Relaxed structures: I4/mmm Sr4As2O(110) on I-42d CuInSe2(101)

2 cells of Sr4As2O(110) on 3 of CuInSe2(101), with [1-10] along [11-1]; the film is strained by +3.8% and −2.8% in the plane and −0.4% along its normal. The learned potential PET-MAD placed the film on the substrate, for up to three pairs of terminations. DFT then relaxed up to 6 Å on each side of the interface, with the rest of the substrate held and the rest of the film rigid, and the same atoms of each slab alone.

The interface (28 As, 30 Cu, 30 In, 14 O, 60 Se and 56 Sr atoms), relaxed in r2SCAN+rVV10:
218
Lattice="-2.893 6.4874 0 -14.4651 -6.4874 0 0 0 64" pbc="T T F"
Se -12.857 -4.429 7.391
Se -9.964 2.059 7.391
Se -4.178 2.059 7.391
Cu -14.464 -5.808 8.165
Cu -11.571 0.68 8.165
Cu -5.785 0.68 8.165
Cu -14.17 -3.112 8.759
Cu -8.384 -3.112 8.759
Cu -5.491 3.376 8.759
Se -13.161 -0.758 8.938
Se -7.375 -0.758 8.938
Se -4.482 5.729 8.938
In -11.69 -5.101 9.583
In -8.797 1.387 9.583
In -3.011 1.387 9.583
Se -15.82 -3.203 10.397
Se -10.034 -3.203 10.397
Se -7.141 3.284 10.397
In -11.594 -1.179 10.986
In -5.808 -1.179 10.986
In -2.915 5.309 10.986
Se -13.01 -5.686 11.789
Se -10.117 0.802 11.789
Se -4.331 0.802 11.789
Cu -14.465 -3.834 12.281
Cu -8.679 -3.834 12.281
Cu -5.786 2.654 12.281
Se -13.193 -1.889 12.928
Se -7.407 -1.889 12.928
Se -4.514 4.598 12.928
Cu -14.465 0.055 13.575
Cu -8.679 0.055 13.575
Cu -2.893 0.055 13.575
Se -13.019 1.922 14.066
Se -7.233 1.922 14.066
Se -1.447 1.921 14.066
In -11.572 -2.544 14.87
In -5.786 -2.544 14.87
In -2.893 3.944 14.87
Se -15.737 -0.599 15.518
Se -9.951 -0.599 15.518
Se -4.165 -0.599 15.518
In -14.465 -5.142 16.165
In -11.572 1.345 16.165
In -5.786 1.345 16.165
Se -13.019 -3.12 16.969
Se -7.233 -3.12 16.969
Se -4.34 3.368 16.969
Cu -14.465 -1.253 17.459
Cu -8.679 -1.253 17.459
Cu -2.893 -1.253 17.459
Se -13.193 0.691 18.107
Se -7.407 0.691 18.107
Se -1.621 0.691 18.107
Cu -11.572 -3.852 18.754
Cu -8.679 2.635 18.754
Cu -2.893 2.635 18.754
Se -15.912 -1.986 19.245
Se -10.126 -1.986 19.245
Se -7.233 4.502 19.245
In -14.465 -6.451 20.049
In -11.572 0.037 20.049
In -5.786 0.037 20.049
Se -12.844 -4.506 20.696
Se -9.951 1.981 20.696
Se -4.165 1.981 20.696
In -14.465 -2.562 21.344
In -8.679 -2.562 21.344
In -5.786 3.926 21.344
Se -13.019 -0.54 22.147
Se -7.233 -0.54 22.147
Se -1.447 -0.54 22.147
Cu -11.572 -5.16 22.638
Cu -8.679 1.327 22.638
Cu -2.893 1.327 22.638
Se -10.3 -3.216 23.286
Se -7.407 3.271 23.286
Se -1.621 3.271 23.286
Cu -11.572 -1.272 23.933
Cu -5.786 -1.272 23.933
Cu -2.893 5.216 23.933
Se -15.912 0.595 24.424
Se -10.126 0.595 24.424
Se -4.34 0.595 24.424
In -14.465 -3.87 25.228
In -8.679 -3.87 25.228
In -5.786 2.617 25.228
Se -12.844 -1.926 25.875
Se -7.058 -1.926 25.875
Se -4.165 4.561 25.875
In -14.465 0.018 26.523
In -8.679 0.018 26.523
In -2.893 0.018 26.523
Se -10.2 -4.377 27.221
Se -1.448 2.033 27.331
Se -7.17 2.012 27.393
Cu -8.587 3.926 27.772
Cu -11.685 -2.596 27.89
Cu -3.01 3.788 27.9
Se -16.163 -0.691 28.355
Se -10.399 -0.597 28.364
Se -4.505 -0.599 28.488
Cu -11.413 1.516 28.801
Cu -14.434 -5.185 29.084
Cu -5.84 1.322 29.348
Se -7.19 -3.205 29.572
Se -12.987 -3.396 29.751
Se -4.117 2.994 29.968
In -14.278 -1.171 30.05
In -8.804 -1.31 30.271
In -5.739 4.998 30.289
Se -13.003 1.007 30.535
Se -1.188 0.447 31.016
Se -7.486 0.771 31.173
In -9.295 2.652 32.018
In -1.974 2.748 32.019
In -11.785 -4.096 32.125
Se -4.541 -1.919 32.2
Se -10.145 -1.968 32.355
Se -15.293 -1.488 32.39
Sr -4.822 1.109 32.72
Sr -12.277 0.028 33.206
Sr -3.5 6.047 34.003
Sr -8.434 -0.319 34.414
As -10.339 2.313 34.439
As -12.165 -5.22 34.523
As -2.285 2.378 34.539
O -11.951 -1.456 34.975
O -5.397 5.043 35.004
Sr -13.987 -2.655 35.124
Sr -7.554 3.863 35.121
As -6.035 0.955 35.356
Sr -10.498 -3.037 36.03
Sr -4.456 3.468 36.421
Sr -3.221 0.187 36.512
Sr -11.789 0.174 36.596
O -12.693 1.913 38.058
As -9.274 -0.645 38.17
Sr -15.221 0.845 38.203
As -13.23 -2.239 38.259
Sr -6.611 0.841 38.291
O -3.768 1.953 38.261
Sr -10.276 3.154 38.332
As -7.416 4.174 38.329
As -3.443 5.983 38.344
Sr -1.534 2.984 38.531
Sr -10.539 -3.002 39.896
Sr -11.984 0.242 39.896
Sr -3.305 0.242 39.896
Sr -4.753 3.486 39.896
Sr -13.76 -2.495 41.599
O -11.258 -1.379 41.6
Sr -8.761 -0.263 41.599
As -14.674 1.009 41.599
As -5.995 1.009 41.599
As -10.741 2.72 41.601
As -2.062 2.72 41.601
Sr -7.974 3.993 41.599
O -5.473 5.109 41.6
Sr -2.975 6.224 41.599
Sr -10.537 -3.001 43.305
Sr -11.985 0.242 43.304
Sr -3.306 0.242 43.304
Sr -4.751 3.486 43.305
As -13.227 -2.235 45.008
As -9.295 -0.524 45.01
Sr -15.206 0.749 45.008
Sr -6.527 0.749 45.008
O -12.705 1.865 45.009
O -4.026 1.865 45.009
Sr -10.208 2.981 45.008
Sr -1.529 2.981 45.008
As -7.441 4.252 45.008
As -3.509 5.964 45.01
Sr -10.539 -3.002 46.713
Sr -11.984 0.242 46.714
Sr -3.305 0.242 46.714
Sr -4.753 3.486 46.713
Sr -13.76 -2.495 48.416
O -11.258 -1.379 48.418
Sr -8.761 -0.263 48.417
As -14.674 1.009 48.417
As -5.995 1.009 48.417
As -10.741 2.72 48.418
As -2.062 2.72 48.418
Sr -7.974 3.993 48.416
O -5.473 5.109 48.418
Sr -2.975 6.224 48.417
Sr -10.537 -3.001 50.122
Sr -11.985 0.242 50.122
Sr -3.306 0.242 50.122
Sr -4.751 3.486 50.122
As -13.185 -2.33 51.781
As -9.264 -0.587 51.781
Sr -15.215 0.827 51.772
Sr -6.536 0.827 51.772
O -12.715 1.883 51.815
O -4.036 1.883 51.815
Sr -10.263 3.047 51.772
Sr -1.584 3.047 51.772
As -7.399 4.157 51.781
As -3.478 5.9 51.781
Sr -11.937 0.144 53.342
Sr -3.258 0.144 53.342
Sr -10.477 -3.132 53.789
Sr -4.691 3.355 53.789
Sr -13.672 -2.51 54.987
Sr -8.81 -0.332 54.987
As -14.68 0.802 55.025
As -6.001 0.802 55.025
As -10.597 2.63 55.023
As -1.918 2.63 55.023
Sr -7.886 3.977 54.987
Sr -3.024 6.155 54.987
O -11.336 -1.188 55.268
O -2.657 -1.188 55.268
Sr -12.138 0.598 56.637
Sr -3.459 0.598 56.637

The strained slab of I4/mmm Sr4As2O(110) alone (28 As, 14 O and 56 Sr atoms), relaxed in r2SCAN+rVV10:
98
Lattice="-2.893 6.4874 0 -14.4651 -6.4874 0 0 0 38.4" pbc="T T F"
Sr -12.175 0.588 7.564
Sr -3.442 0.608 7.563
O -11.375 -1.191 8.922
O -2.654 -1.174 8.923
Sr -13.642 -2.582 9.232
As -5.975 0.747 9.171
As -14.695 0.839 9.173
As -10.574 2.566 9.168
As -1.929 2.644 9.171
Sr -2.998 6.109 9.236
Sr -8.848 -0.195 9.254
Sr -7.96 4.09 9.255
Sr -10.433 -3.095 10.401
Sr -4.74 3.349 10.397
Sr -11.996 0.132 10.855
Sr -3.223 0.172 10.857
As -13.18 -2.347 12.422
As -9.276 -0.571 12.414
Sr -6.521 0.817 12.436
Sr -15.241 0.894 12.432
O -12.709 1.893 12.382
O -4.045 1.886 12.381
Sr -10.26 3.019 12.435
Sr -1.612 3.103 12.429
As -7.4 4.17 12.417
As -3.47 5.891 12.42
Sr -10.537 -2.999 14.087
Sr -11.982 0.246 14.087
Sr -3.303 0.246 14.087
Sr -4.751 3.489 14.087
Sr -13.758 -2.491 15.79
O -11.257 -1.375 15.791
Sr -8.759 -0.26 15.79
As -14.672 1.012 15.79
As -5.993 1.012 15.79
As -10.74 2.723 15.792
As -2.061 2.723 15.792
Sr -7.972 3.996 15.79
O -5.471 5.112 15.791
Sr -2.974 6.228 15.79
Sr -10.536 -2.998 17.496
Sr -11.984 0.245 17.495
Sr -3.305 0.245 17.495
Sr -4.75 3.489 17.496
As -13.226 -2.232 19.199
As -9.293 -0.52 19.2
Sr -15.205 0.752 19.199
Sr -6.526 0.752 19.199
O -12.704 1.868 19.2
O -4.025 1.868 19.2
Sr -10.206 2.984 19.199
Sr -1.527 2.984 19.199
As -7.44 4.255 19.199
As -3.507 5.967 19.2
Sr -10.537 -2.999 20.904
Sr -11.982 0.246 20.904
Sr -3.303 0.246 20.904
Sr -4.751 3.489 20.904
Sr -13.758 -2.491 22.607
O -11.257 -1.375 22.609
Sr -8.759 -0.26 22.608
As -14.672 1.012 22.608
As -5.993 1.012 22.608
As -10.74 2.723 22.609
As -2.061 2.723 22.609
Sr -7.972 3.996 22.607
O -5.471 5.112 22.609
Sr -2.974 6.228 22.608
Sr -10.536 -2.998 24.313
Sr -11.984 0.245 24.313
Sr -3.305 0.245 24.313
Sr -4.75 3.489 24.313
As -13.184 -2.327 25.972
As -9.263 -0.584 25.971
Sr -15.214 0.83 25.963
Sr -6.535 0.83 25.963
O -12.714 1.887 26.006
O -4.035 1.887 26.006
Sr -10.262 3.05 25.963
Sr -1.583 3.05 25.963
As -7.398 4.16 25.972
As -3.477 5.903 25.971
Sr -11.936 0.147 27.533
Sr -3.257 0.147 27.533
Sr -10.476 -3.129 27.98
Sr -4.69 3.358 27.98
Sr -13.67 -2.507 29.178
Sr -8.809 -0.329 29.178
As -14.679 0.805 29.215
As -6 0.805 29.215
As -10.595 2.633 29.214
As -1.916 2.633 29.214
Sr -7.884 3.98 29.178
Sr -3.023 6.158 29.178
O -11.335 -1.185 29.459
O -2.656 -1.185 29.459
Sr -12.137 0.601 30.828
Sr -3.458 0.601 30.828

The interface (28 As, 30 Cu, 30 In, 14 O, 60 Se and 56 Sr atoms), relaxed in r2SCAN+rVV10:
218
Lattice="-2.893 6.4874 0 -14.4651 -6.4874 0 0 0 64" pbc="T T F"
Se -13.08 -0.687 7.383
Se -7.294 -0.687 7.383
Se -4.401 5.8 7.383
Se -15.65 -3.128 8.552
Se -9.864 -3.128 8.552
Se -6.971 3.359 8.552
In -14.028 1.174 8.759
In -8.242 1.174 8.759
In -2.456 1.174 8.759
In -11.549 -1.331 9.326
In -5.763 -1.331 9.326
In -2.87 5.156 9.326
Se -13.145 -5.708 10.287
Se -10.252 0.78 10.287
Se -4.466 0.78 10.287
Cu -14.609 -3.773 10.609
Cu -8.823 -3.773 10.609
Cu -5.93 2.715 10.609
Se -13.173 -1.92 11.321
Se -7.387 -1.92 11.321
Se -4.494 4.567 11.321
Cu -14.447 0.029 11.95
Cu -8.661 0.029 11.95
Cu -2.875 0.029 11.95
Se -13.031 1.921 12.478
Se -7.245 1.921 12.478
Se -1.458 1.921 12.478
In -11.572 -2.544 13.273
In -5.786 -2.544 13.273
In -2.893 3.944 13.273
Se -15.737 -0.599 13.92
Se -9.951 -0.599 13.92
Se -4.165 -0.599 13.92
In -14.465 -5.142 14.567
In -11.572 1.345 14.567
In -5.786 1.345 14.567
Se -13.019 -3.12 15.371
Se -7.233 -3.12 15.371
Se -4.34 3.368 15.371
Cu -14.465 -1.253 15.862
Cu -8.679 -1.253 15.862
Cu -2.893 -1.253 15.862
Se -13.193 0.691 16.509
Se -7.407 0.691 16.509
Se -1.621 0.691 16.509
Cu -11.572 -3.852 17.157
Cu -8.679 2.635 17.157
Cu -2.893 2.635 17.157
Se -15.912 -1.986 17.648
Se -10.126 -1.986 17.648
Se -7.233 4.502 17.648
In -14.465 -6.451 18.451
In -11.572 0.037 18.451
In -5.786 0.037 18.451
Se -12.844 -4.506 19.099
Se -9.951 1.981 19.099
Se -4.165 1.981 19.099
In -14.465 -2.562 19.746
In -8.679 -2.562 19.746
In -5.786 3.926 19.746
Se -13.019 -0.54 20.55
Se -7.233 -0.54 20.55
Se -1.447 -0.54 20.55
Cu -11.572 -5.16 21.041
Cu -8.679 1.327 21.041
Cu -2.893 1.327 21.041
Se -10.3 -3.216 21.688
Se -7.407 3.271 21.688
Se -1.621 3.271 21.688
Cu -11.572 -1.272 22.335
Cu -5.786 -1.272 22.335
Cu -2.893 5.216 22.335
Se -15.912 0.595 22.826
Se -10.126 0.595 22.826
Se -4.34 0.595 22.826
In -14.465 -3.87 23.63
In -8.679 -3.87 23.63
In -5.786 2.617 23.63
Se -12.844 -1.926 24.278
Se -7.058 -1.926 24.278
Se -4.165 4.561 24.278
In -14.465 0.018 24.925
In -8.679 0.018 24.925
In -2.893 0.018 24.925
Se -10.126 -4.447 25.729
Se -7.233 2.041 25.729
Se -1.447 2.041 25.729
Cu -11.572 -2.58 26.22
Cu -5.786 -2.58 26.22
Cu -2.893 3.907 26.22
Se -16.086 -0.636 26.867
Se -10.3 -0.636 26.867
Se -4.514 -0.636 26.867
Cu -11.537 1.32 27.522
Cu -5.794 1.307 27.534
Cu -14.494 -5.2 27.558
Se -13.054 -3.309 27.98
Se -10.079 3.165 28.002
Se -4.305 3.152 27.974
In -8.619 -1.296 28.738
In -14.542 -1.363 28.847
In -5.788 5.135 28.777
Se -13.042 0.723 29.287
Se -1.29 0.574 29.531
Se -7.104 0.687 29.466
In -11.671 -3.809 30.142
In -2.919 2.609 30.131
In -8.765 2.593 30.221
Cu -11.074 0.475 30.474
Se -10.154 -1.706 30.822
Cu -5.339 0.16 30.926
Se -7.171 4.549 30.93
Cu -16.896 -0.012 30.976
Se -15.716 -2.053 31.117
Se -10.593 2.288 31.974
Se -12.938 -4.777 32.118
Se -4.443 1.965 32.104
Cu -14.081 -2.769 32.836
Cu -8.821 -2.134 32.881
Cu -6.285 3.06 33.056
Sr -11.718 -0.419 33.279
Sr -2.704 -0.391 33.253
As -9.02 -0.962 34.88
Sr -6.092 0.146 34.857
Sr -15.026 0.289 34.893
O -3.682 1.13 34.941
O -12.429 1.2 34.85
As -7.354 3.838 34.921
As -13.3 -2.496 35.026
Sr -10.038 2.357 35.007
Sr -1.6 2.627 35.111
As -3.266 5.513 35.116
Sr -10.418 -3.436 36.181
Sr -4.685 2.97 36.303
Sr -3.014 -0.251 36.694
Sr -11.906 -0.208 36.684
O -11.058 -1.974 38.171
Sr -8.542 -0.947 38.22
As -5.803 0.422 38.201
As -10.557 2.208 38.229
O -5.345 4.441 38.245
Sr -13.484 -3.197 38.283
As -14.512 0.551 38.251
As -1.896 2.256 38.303
Sr -7.715 3.374 38.302
Sr -2.679 5.504 38.268
Sr -10.33 -3.589 39.913
Sr -11.778 -0.346 39.913
Sr -3.099 -0.346 39.913
Sr -4.544 2.898 39.913
As -13.02 -2.824 41.618
As -9.088 -1.112 41.617
Sr -15 0.159 41.617
Sr -6.321 0.159 41.617
O -12.503 1.275 41.618
O -3.824 1.275 41.618
Sr -10.002 2.391 41.617
Sr -1.323 2.391 41.617
As -7.234 3.664 41.618
As -3.302 5.375 41.617
Sr -10.331 -3.59 43.322
Sr -11.776 -0.345 43.322
Sr -3.097 -0.345 43.322
Sr -4.545 2.898 43.322
Sr -13.554 -3.084 45.026
O -11.056 -1.969 45.026
Sr -8.555 -0.853 45.025
As -14.467 0.42 45.027
As -5.788 0.42 45.027
As -10.534 2.131 45.026
As -1.855 2.131 45.026
Sr -7.768 3.403 45.026
O -5.27 4.519 45.026
Sr -2.769 5.634 45.025
Sr -10.33 -3.589 46.731
Sr -11.778 -0.346 46.731
Sr -3.099 -0.346 46.731
Sr -4.544 2.898 46.731
As -13.02 -2.824 48.436
As -9.088 -1.112 48.434
Sr -15 0.159 48.434
Sr -6.321 0.159 48.434
O -12.503 1.275 48.435
O -3.824 1.275 48.435
Sr -10.002 2.391 48.434
Sr -1.323 2.391 48.434
As -7.234 3.664 48.436
As -3.302 5.375 48.434
Sr -10.331 -3.59 50.139
Sr -11.776 -0.345 50.139
Sr -3.097 -0.345 50.139
Sr -4.545 2.898 50.139
Sr -13.498 -3.151 51.79
O -11.046 -1.987 51.833
Sr -8.546 -0.931 51.79
As -14.497 0.483 51.798
As -5.818 0.483 51.798
As -10.576 2.227 51.799
As -1.897 2.227 51.799
Sr -7.712 3.337 51.79
O -5.26 4.5 51.833
Sr -2.76 5.556 51.79
Sr -11.824 -0.247 53.359
Sr -3.145 -0.247 53.359
Sr -10.391 -3.459 53.807
Sr -4.605 3.028 53.807
As -13.165 -2.733 55.041
As -9.081 -0.905 55.042
Sr -14.951 0.229 55.005
Sr -6.272 0.229 55.005
Sr -10.09 2.407 55.005
Sr -1.411 2.407 55.005
As -7.379 3.754 55.041
As -3.295 5.582 55.042
O -12.425 1.084 55.285
O -3.746 1.084 55.285
Sr -11.623 -0.702 56.654
Sr -2.944 -0.702 56.654
